Relaxed surfaces of SiGa3Pt2Li2 (P-4m2)

Miller indices refer to the conventional cell with roughly a = 4.2 Å, c = 6.0 Å. A slab's termination, or an adsorbate's site, needn't be the most stable one. Unless it was free, the lattice is the bulk crystal's, which may come from another functional.

A (112) slab (12 Ga, 8 Li, 8 Pt and 4 Si atoms), relaxed in RPBE:
32
Lattice="6.1516 0 0 0 8.7654 0 0 0 20.9202" pbc="T T F"
Ga 0.389 6.711 6.476
Li 4.582 8.688 6.519
Li 4.677 4.693 6.596
Ga 3.059 2.295 6.974
Ga 6.145 2.261 7.014
Si 3.014 6.676 7.331
Pt 1.597 0.07 7.363
Pt 1.42 4.512 7.395
Ga 3.179 4.438 9.216
Ga 6.009 0.094 9.276
Li 1.524 2.26 9.349
Si 6.015 4.434 9.26
Li 1.369 6.638 9.318
Pt 4.636 6.566 9.337
Ga 3.171 0.085 9.351
Pt 4.616 2.339 9.681
Pt 1.54 4.399 11.239
Li 4.445 0.1 11.602
Pt 1.56 0.172 11.583
Li 4.6 4.478 11.571
Ga 2.933 6.644 11.644
Ga 0.095 6.653 11.569
Ga 0.103 2.299 11.704
Si 2.939 2.304 11.66
Pt 4.495 2.226 13.525
Si 6.09 0.062 13.589
Pt 4.673 6.667 13.557
Ga 6.135 4.443 13.946
Ga 3.069 4.476 13.906
Li 1.601 2.044 14.324
Ga 3.465 0.026 14.444
Li 1.506 6.815 14.402

A (112) slab with H added as an adsorbate (12 Ga, 1 H, 8 Li, 8 Pt and 4 Si atoms), relaxed in RPBE with the first 16 atoms held:
33
Lattice="6.1516 0 0 0 8.7654 0 0 0 20.9202" pbc="T T F"
Ga 0.389 6.711 5.226
Li 4.677 4.693 5.346
Li 4.582 8.688 5.269
Ga 3.059 2.295 5.724
Ga 6.145 2.261 5.764
Pt 1.597 0.07 6.113
Pt 1.42 4.512 6.145
Si 3.014 6.676 6.081
Ga 6.009 0.094 8.026
Ga 3.179 4.438 7.966
Si 6.015 4.434 8.01
Ga 3.171 0.085 8.101
Li 1.524 2.26 8.099
Li 1.369 6.638 8.068
Pt 4.636 6.566 8.087
Pt 4.616 2.339 8.431
Pt 1.551 4.395 9.976
Li 4.396 0.093 10.341
Li 4.586 4.464 10.321
Ga 0.093 6.601 10.305
Pt 1.52 0.148 10.356
Si 2.924 2.286 10.381
Ga 2.926 6.637 10.371
Ga 0.105 2.321 10.458
Si 6.002 0.093 12.262
Pt 4.464 2.223 12.262
Pt 4.665 6.66 12.285
Ga 3.022 4.475 12.584
Ga 6.081 4.419 12.737
Li 1.651 2.025 13.035
Li 1.508 6.817 13.049
Ga 3.55 0.01 13.301
H 0.73 0.181 13.54

A (112) slab with H added as an adsorbate (12 Ga, 1 H, 8 Li, 8 Pt and 4 Si atoms), relaxed in RPBE with the first 16 atoms held:
33
Lattice="6.1516 0 0 0 8.7654 0 0 0 20.9202" pbc="T T F"
Ga 0.389 6.711 5.226
Li 4.677 4.693 5.346
Li 4.582 8.688 5.269
Ga 3.059 2.295 5.724
Ga 6.145 2.261 5.764
Pt 1.597 0.07 6.113
Pt 1.42 4.512 6.145
Si 3.014 6.676 6.081
Ga 6.009 0.094 8.026
Ga 3.179 4.438 7.966
Si 6.015 4.434 8.01
Ga 3.171 0.085 8.101
Li 1.524 2.26 8.099
Li 1.369 6.638 8.068
Pt 4.636 6.566 8.087
Pt 4.616 2.339 8.431
Pt 1.477 4.43 9.955
Pt 1.6 0.199 10.173
Li 4.574 4.497 10.319
Ga 2.933 6.659 10.322
Si 2.919 2.35 10.398
Ga 0.08 6.684 10.409
Li 4.714 0.131 10.54
Ga 0.099 2.308 10.52
Pt 4.416 2.286 12.323
Pt 4.507 6.719 12.355
Ga 2.733 0.087 12.513
Ga 2.806 4.529 12.517
Ga 5.892 4.499 12.752
Li 0.966 1.981 13.237
Li 0.946 7.014 13.211
Si 5.08 0.13 13.495
H 4.639 0.138 14.954

A (112) slab with S added as an adsorbate (12 Ga, 8 Li, 8 Pt, 1 S and 4 Si atoms), relaxed in RPBE with the first 16 atoms held:
33
Lattice="6.1516 0 0 0 8.7654 0 0 0 20.9202" pbc="T T F"
Ga 0.389 6.711 5.226
Li 4.677 4.693 5.346
Li 4.582 8.688 5.269
Ga 3.059 2.295 5.724
Ga 6.145 2.261 5.764
Pt 1.597 0.07 6.113
Pt 1.42 4.512 6.145
Si 3.014 6.676 6.081
Ga 6.009 0.094 8.026
Ga 3.179 4.438 7.966
Si 6.015 4.434 8.01
Ga 3.171 0.085 8.101
Li 1.524 2.26 8.099
Li 1.369 6.638 8.068
Pt 4.636 6.566 8.087
Pt 4.616 2.339 8.431
Pt 1.549 4.422 9.982
Li 4.568 0.116 10.273
Li 4.595 4.491 10.29
Ga 0.127 6.628 10.328
Pt 1.526 0.169 10.443
Si 2.939 2.325 10.408
Ga 2.946 6.645 10.356
Ga 0.138 2.345 10.451
Pt 4.524 2.216 12.265
Pt 4.685 6.792 12.286
Si 6.005 0.144 12.433
Ga 3.03 4.573 12.544
Ga 3.148 0.061 12.616
Ga 5.975 4.466 12.704
Li 1.586 2.415 13.406
Li 1.249 6.617 13.494
S 1.283 0.159 14.181

A (112) slab with S added as an adsorbate (12 Ga, 8 Li, 8 Pt, 1 S and 4 Si atoms), relaxed in RPBE with the first 16 atoms held:
33
Lattice="6.1516 0 0 0 8.7654 0 0 0 20.9202" pbc="T T F"
Ga 0.389 6.711 5.226
Li 4.677 4.693 5.346
Li 4.582 8.688 5.269
Ga 3.059 2.295 5.724
Ga 6.145 2.261 5.764
Pt 1.597 0.07 6.113
Pt 1.42 4.512 6.145
Si 3.014 6.676 6.081
Ga 6.009 0.094 8.026
Ga 3.179 4.438 7.966
Si 6.015 4.434 8.01
Ga 3.171 0.085 8.101
Li 1.524 2.26 8.099
Li 1.369 6.638 8.068
Pt 4.636 6.566 8.087
Pt 4.616 2.339 8.431
Pt 1.604 4.38 10.045
Pt 1.497 0.144 10.205
Li 4.558 0.079 10.294
Li 4.629 4.464 10.304
Ga 2.938 6.685 10.316
Si 2.924 2.228 10.378
Ga 0.12 6.624 10.356
Ga 0.118 2.295 10.497
Pt 4.448 2.141 12.257
Pt 4.614 6.673 12.28
Si 6.033 0.033 12.394
Ga 2.953 4.492 12.394
Ga 3 8.727 12.666
Ga 5.599 4.373 12.941
Li 1.397 2.091 13.499
Li 1.08 6.717 13.634
S 1.446 4.396 14.237
